Relaxed structures: Hf2IrPd

Films of Hf2IrPd with (001) faces were cut to different thicknesses. Each has the bulk's composition, and bare surfaces. Indices refer to the conventional cell of the ordered crystal (C2/m). The in-plane lattice was held at the bulk's, and all atoms relaxed.

Hf2IrPd (C2/m), relaxed in PBEsol:
{"group": "C2/m", "cell": {"a": 13.393, "b": 3.223, "c": 8.757, "beta": 130.76}, "sites": [["Hf", "4i", 0.1389, 0, 0.2571], ["Hf", "4i", 0.1467, 0, 0.778], ["Ir", "4i", 0.0907, 0.5, 0.964], ["Pd", "4i", 0.0903, 0.5, 0.4663]]}

The (001) surface of Hf2IrPd (C2/m), 6.6 Å film, relaxed in r2SCAN:
8
Lattice="3.2413 0 0 -1.6207 6.7394 0 0 0 19.1856" pbc="T T F"
Pd 1.621 4.248 6.574
Hf 0 6.04 7.931
Hf 0 2.554 8.135
Ir 1.621 4.306 9.438
Ir 0 0.453 9.748
Hf 1.621 2.205 11.05
Hf 0 5.459 11.254
Pd 0 0.512 12.612

The (001) surface of Hf2IrPd (C2/m), 6.6 Å film, relaxed in PBEsol:
8
Lattice="3.2241 0 0 -1.6121 6.6956 0 0 0 19.1856" pbc="T T F"
Pd 1.612 4.203 6.593
Hf 0 5.988 7.925
Hf 0 2.534 8.142
Ir 1.612 4.282 9.436
Ir 0 0.447 9.749
Hf 1.612 2.195 11.044
Hf 0 5.436 11.26
Pd 0 0.526 12.592

The (001) surface of Hf2IrPd (C2/m), 13.3 Å film, relaxed in r2SCAN:
16
Lattice="3.2413 0 0 -1.6207 6.7394 0 0 0 25.8179" pbc="T T F"
Pd 1.621 4.21 6.533
Hf 0 5.996 7.935
Hf 0 2.544 8.158
Ir 1.621 4.304 9.365
Ir 0 0.445 9.735
Hf 1.621 2.23 11.08
Hf 0 5.355 11.311
Pd 0 0.469 12.666
Pd 0 3.3 13.152
Hf 1.621 5.154 14.507
Hf 1.621 1.539 14.738
Ir 0 3.324 16.083
Ir 0 6.205 16.453
Hf 0 1.225 17.66
Hf 1.621 4.513 17.883
Pd 0 6.299 19.285

The (001) surface of Hf2IrPd (C2/m), 13.3 Å film, relaxed in PBEsol:
16
Lattice="3.2241 0 0 -1.6121 6.6956 0 0 0 25.8179" pbc="T T F"
Pd 1.612 4.172 6.581
Hf 0 5.959 7.949
Hf 0 2.52 8.182
Ir 1.612 4.278 9.388
Ir 0 0.435 9.763
Hf 1.612 2.221 11.091
Hf 0 5.317 11.327
Pd 0 0.471 12.664
Pd 0 3.274 13.154
Hf 1.612 5.124 14.49
Hf 1.612 1.524 14.727
Ir 0 3.31 16.055
Ir 0 6.163 16.43
Hf 0 1.225 17.636
Hf 1.612 4.482 17.869
Pd 0 6.269 19.237

The (001) surface of Hf2IrPd (C2/m), 19.9 Å film, relaxed in r2SCAN:
24
Lattice="3.2413 0 0 -1.6207 6.7394 0 0 0 32.4501" pbc="T T F"
Pd 1.621 4.197 6.498
Hf 0 5.98 7.905
Hf 0 2.545 8.133
Ir 1.621 4.3 9.338
Ir 0 0.441 9.699
Hf 1.621 2.229 11.059
Hf 0 5.353 11.288
Pd 0 0.459 12.633
Pd 0 3.296 13.098
Hf 1.621 5.148 14.526
Hf 1.621 1.514 14.744
Ir 0 3.325 15.984
Ir 0 6.194 16.466
Hf 0 1.265 17.706
Hf 1.621 4.371 17.924
Pd 0 6.223 19.352
Pd 1.621 2.32 19.817
Hf 0 4.166 21.162
Hf 0 0.55 21.391
Ir 1.621 2.338 22.751
Ir 1.621 5.219 23.112
Hf 1.621 0.235 24.317
Hf 0 3.539 24.545
Pd 1.621 5.322 25.953

The (001) surface of Hf2IrPd (C2/m), 19.9 Å film, relaxed in PBEsol:
24
Lattice="3.2241 0 0 -1.6121 6.6956 0 0 0 32.4501" pbc="T T F"
Pd 1.612 4.172 6.573
Hf 0 5.955 7.947
Hf 0 2.527 8.181
Ir 1.612 4.281 9.387
Ir 0 0.439 9.755
Hf 1.612 2.227 11.092
Hf 0 5.322 11.332
Pd 0 0.468 12.658
Pd 0 3.273 13.128
Hf 1.612 5.118 14.528
Hf 1.612 1.498 14.753
Ir 0 3.307 15.983
Ir 0 6.15 16.467
Hf 0 1.264 17.698
Hf 1.612 4.339 17.923
Pd 0 6.184 19.322
Pd 1.612 2.294 19.792
Hf 0 4.135 21.118
Hf 0 0.534 21.358
Ir 1.612 2.323 22.695
Ir 1.612 5.176 23.063
Hf 1.612 0.234 24.27
Hf 0 3.503 24.503
Pd 1.612 5.285 25.878
